Relaxed structures: Si/Si0.53125Ge0.46875 on Si0.75Ge0.25(110)

Each layer is strained to the substrate's lattice, and an alloy is one quasirandom cell.

A superlattice of the two layers (Ge30Si98), relaxed in r2SCAN:
128
Lattice="7.7584 0 0 0 10.972 0 0 0 30.9791" pbc="T T T"
Si 3.879 -0.001 0.982
Si 1.939 4.114 0.952
Si 5.819 4.114 0.964
Si 3.88 5.463 0.97
Si 7.757 5.463 0.975
Si 1.94 9.628 0.999
Si 5.819 9.626 0.986
Si 0.001 10.971 0.981
Si 0 1.382 2.881
Si 3.879 1.382 2.881
Si 1.94 2.737 2.867
Si 5.819 2.736 2.876
Si 0 6.863 2.87
Si 3.879 6.862 2.868
Si 1.94 8.22 2.881
Si 5.819 8.221 2.873
Si 1.94 4.123 4.776
Si 5.819 4.123 4.783
Si 0 5.483 4.782
Si 3.879 5.483 4.782
Si 1.94 9.602 4.79
Si 5.819 9.603 4.783
Si 0 10.964 4.785
Si 3.879 10.964 4.785
Si 0 1.377 6.693
Si 3.879 1.377 6.692
Si 1.94 2.739 6.687
Si 5.819 2.738 6.693
Si 0 6.862 6.694
Si 3.879 6.862 6.696
Si 1.94 8.223 6.699
Si 5.819 8.223 6.693
Si 1.94 4.117 8.601
Si 5.819 4.118 8.607
Si 0 5.479 8.603
Si 3.879 5.48 8.608
Si 1.94 9.607 8.607
Si 5.819 9.607 8.6
Si 0 10.967 8.603
Si 3.879 10.968 8.602
Si 0 1.373 10.516
Si 3.879 1.376 10.512
Si 1.939 2.736 10.511
Si 5.819 2.736 10.52
Si 0 6.863 10.512
Si 3.879 6.864 10.519
Si 1.939 8.224 10.516
Si 5.819 8.224 10.508
Si 1.94 4.125 12.417
Si 5.819 4.124 12.429
Si 0.001 5.48 12.42
Si 3.878 5.48 12.43
Si 1.941 9.603 12.428
Si 5.817 9.603 12.416
Si 3.88 10.961 12.418
Si 7.757 10.963 12.427
Si 0 1.396 14.317
Si 3.878 1.388 14.309
Si 1.943 2.732 14.31
Si 5.814 2.743 14.339
Si 0 6.868 14.321
Si 1.944 8.215 14.335
Si 5.815 8.202 14.306
Si 3.88 6.846 14.353
Si 1.939 9.575 16.247
Ge 0.03 0.025 16.278
Ge 3.85 0.024 16.276
Ge 1.966 4.083 16.29
Si 5.793 4.083 16.278
Si 3.906 5.485 16.287
Ge 7.729 5.487 16.281
Ge 5.82 9.574 16.258
Si 3.879 1.388 18.248
Si 7.757 1.394 18.245
Si 5.814 2.729 18.208
Si 3.88 6.806 18.236
Ge 1.944 8.202 18.2
Si 1.943 2.727 18.271
Si 0.001 6.826 18.257
Ge 5.816 8.202 18.27
Si 3.907 0.03 20.157
Si 7.73 0.03 20.158
Si 1.941 4.106 20.181
Ge 5.818 4.107 20.175
Si 0.029 5.465 20.16
Si 3.851 5.466 20.161
Ge 1.943 9.647 20.165
Si 5.815 9.647 20.171
Ge 3.879 1.394 22.122
Ge 7.757 1.401 22.125
Si 1.943 2.778 22.12
Ge 0.001 6.827 22.12
Ge 3.879 6.805 22.145
Ge 5.814 8.257 22.109
Si 5.814 2.778 22.168
Ge 1.945 8.258 22.165
Ge 0.03 0.028 24.146
Ge 3.849 0.027 24.148
Ge 1.966 4.078 24.132
Si 5.793 4.078 24.126
Si 3.907 5.467 24.139
Ge 7.728 5.468 24.145
Si 1.939 9.595 24.129
Ge 5.82 9.593 24.134
Si 3.879 1.395 26.109
Si 7.757 1.403 26.102
Si 1.943 2.729 26.119
Si 5.814 2.728 26.056
Si 0.001 6.826 26.108
Si 3.88 6.804 26.076
Ge 1.944 8.198 26.057
Ge 5.815 8.199 26.128
Si 3.906 0.033 28.017
Si 7.731 0.033 28.008
Si 1.94 4.105 28.032
Ge 5.819 4.106 28.02
Si 0.027 5.469 28.014
Si 3.852 5.469 28.004
Ge 1.941 9.648 28.019
Si 5.817 9.647 28.031
Ge -0.001 1.381 29.994
Ge 3.88 1.383 29.998
Si 1.939 2.784 29.986
Si 5.819 2.774 30.012
Ge 0 6.822 29.985
Ge 3.88 6.822 29.977
Ge 1.939 8.266 30.02
Ge 5.819 8.28 29.989
